Relaxed surfaces of Sc5VRu6 (Cmmm)

Miller indices refer to the conventional cell with roughly a = 4.5 Å, b = 13.4 Å, c = 6.4 Å. A slab's termination, or an adsorbate's site, needn't be the most stable one. Unless it was free, the lattice is the bulk crystal's, which may come from another functional.

A (010) slab (12 Ru, 10 Sc and 2 V atoms), relaxed in r2SCAN:
24
Lattice="4.4621 0 0 0 6.3235 0 0 0 26.0391" pbc="T T F"
Sc 0 3.162 7.447
Sc 0 0 7.496
Ru 2.231 1.701 7.66
Ru 2.231 4.623 7.66
Sc 2.231 0 9.707
Ru 0 1.665 9.652
V 2.231 3.162 9.672
Ru 0 4.659 9.652
Ru 2.231 1.627 11.826
Ru 2.231 4.696 11.826
Sc 0 0 11.913
Sc 0 3.162 11.902
Sc 2.231 0 14.126
Sc 2.231 3.162 14.137
Ru 0 1.627 14.213
Ru 0 4.696 14.213
Sc 0 0 16.332
Ru 2.231 1.665 16.387
V 0 3.162 16.368
Ru 2.231 4.659 16.387
Ru 0 1.701 18.379
Ru 0 4.623 18.379
Sc 2.231 0 18.543
Sc 2.231 3.162 18.592

A (100) slab (30 Ru, 25 Sc and 5 V atoms), relaxed in r2SCAN:
60
Lattice="6.3235 0 0 0 13.3743 0 0 0 23.8243" pbc="T T F"
Sc 0 0 7.27
Ru 1.683 2.025 7.513
Ru 4.641 2.025 7.513
Sc 3.162 4.363 7.456
Sc 0 4.456 7.463
Sc 0 8.918 7.463
Sc 3.162 9.012 7.456
Ru 1.683 11.349 7.513
Ru 4.641 11.349 7.513
Ru 1.739 6.687 7.62
Ru 4.585 6.687 7.62
V 3.162 0 7.781
Ru 1.608 4.508 9.64
Ru 4.716 4.508 9.64
V 3.162 6.687 9.607
Ru 1.608 8.867 9.64
Ru 4.716 8.867 9.64
Ru 1.658 0 9.724
Ru 4.666 0 9.724
Sc 0 2.189 9.659
Sc 3.162 2.26 9.741
Sc 0 6.687 9.694
Sc 3.162 11.114 9.741
Sc 0 11.185 9.659
Sc 0 0 11.912
V 3.162 0 11.912
Ru 1.614 2.144 11.912
Ru 4.71 2.144 11.912
Sc 0 4.438 11.912
Sc 3.162 4.503 11.912
Ru 1.646 6.687 11.912
Ru 4.677 6.687 11.912
Sc 0 8.936 11.912
Sc 3.162 8.871 11.912
Ru 1.614 11.23 11.912
Ru 4.71 11.23 11.912
Ru 1.658 0 14.101
Ru 4.666 0 14.101
Sc 3.162 2.26 14.083
Sc 0 6.687 14.131
Sc 3.162 11.114 14.083
Sc 0 2.189 14.165
Ru 1.608 4.508 14.185
Ru 4.716 4.508 14.185
V 3.162 6.687 14.217
Ru 1.608 8.867 14.185
Ru 4.716 8.867 14.185
Sc 0 11.185 14.165
V 3.162 0 16.043
Ru 1.739 6.687 16.204
Ru 4.585 6.687 16.204
Ru 1.683 2.025 16.312
Ru 4.641 2.025 16.312
Ru 1.683 11.349 16.312
Ru 4.641 11.349 16.312
Sc 3.162 4.363 16.369
Sc 0 4.456 16.361
Sc 0 8.918 16.361
Sc 3.162 9.012 16.369
Sc 0 0 16.554

A (001) slab (12 Ru, 10 Sc and 2 V atoms), relaxed in r2SCAN with the first 12 atoms held:
24
Lattice="4.4621 0 0 -2.2311 6.6871 0 0 0 25.9162" pbc="T T F"
V 0 0 10.612
Sc 2.231 2.226 10.612
Sc 0 4.461 10.612
Ru 2.231 0 12.096
Ru 0 2.136 12.143
Ru 2.231 4.551 12.143
Sc 0 0 13.773
Sc 2.231 2.226 13.773
Sc 0 4.461 13.773
Ru 0 2.136 15.404
Ru 2.231 4.551 15.404
Ru 2.231 0 15.451
Sc 0 0 7.536
Sc 2.231 2.223 7.526
Sc 0 4.464 7.526
Ru 2.231 0 9.032
Ru 0 2.166 8.973
Ru 2.231 4.521 8.973
V 0 0 16.782
Sc 2.231 2.258 17.016
Sc 0 4.429 17.016
Ru 2.231 0 18.252
Ru 0 1.508 18.462
Ru 2.231 5.179 18.462

A (132) slab (30 Ru, 25 Sc and 5 V atoms), relaxed in r2SCAN:
60
Lattice="9.4613 0 0 3.148 8.9315 0 0 0 23.9952" pbc="T T F"
Sc 6.385 6.646 7.444
Sc 3.162 2.291 7.497
Sc 6.289 2.276 7.544
Sc 3.083 6.716 7.466
Sc 9.473 2.232 7.563
Ru 4.715 4.481 7.562
Ru 8.01 4.62 7.604
Ru 10.921 4.616 7.6
Ru 10.865 8.785 7.601
Ru 1.78 0.027 7.707
Ru 7.866 8.84 7.705
V 9.458 6.719 7.888
Sc 0.005 0.006 9.747
Ru 4.67 2.186 9.71
Ru 10.992 6.706 9.736
Ru 4.784 6.774 9.72
Ru 7.874 6.757 9.734
V 6.295 8.928 9.685
Sc 6.3 0.065 9.826
Ru 1.571 2.19 9.786
Ru 7.933 2.255 9.805
Sc 9.453 4.433 9.834
Sc 3.157 4.478 9.756
Sc 6.3 4.486 9.772
Ru 1.575 0.078 11.91
Ru 7.826 8.929 11.935
Ru 7.945 0.096 11.995
Sc 3.155 2.213 11.962
V 9.461 2.239 11.998
Sc 6.306 2.264 12.034
Ru 10.978 4.381 12
Sc 3.169 6.706 11.971
Sc 6.305 6.704 11.998
Sc 9.44 6.703 12.025
Ru 7.886 4.399 12.085
Ru 4.784 4.479 12.06
Sc 9.47 0.044 14.161
Ru 1.529 2.222 14.191
Ru 7.891 2.287 14.209
Sc 3.161 4.412 14.169
Sc 9.456 4.472 14.249
Sc 6.309 8.922 14.224
Sc 9.453 8.93 14.239
Ru 4.792 2.291 14.285
V 6.315 4.481 14.31
Ru 7.826 6.634 14.275
Ru 4.736 6.652 14.262
Ru 11.079 6.703 14.26
V 3.151 6.689 16.107
Ru 7.681 4.45 16.288
Ru 4.744 4.568 16.29
Sc 9.449 2.245 16.432
Ru 1.744 4.624 16.394
Ru 4.599 8.788 16.391
Ru 11.15 8.792 16.395
Ru 7.894 8.927 16.433
Sc 3.173 2.201 16.451
Sc 6.3 2.186 16.498
Sc 9.527 6.692 16.529
Sc 6.224 6.762 16.551
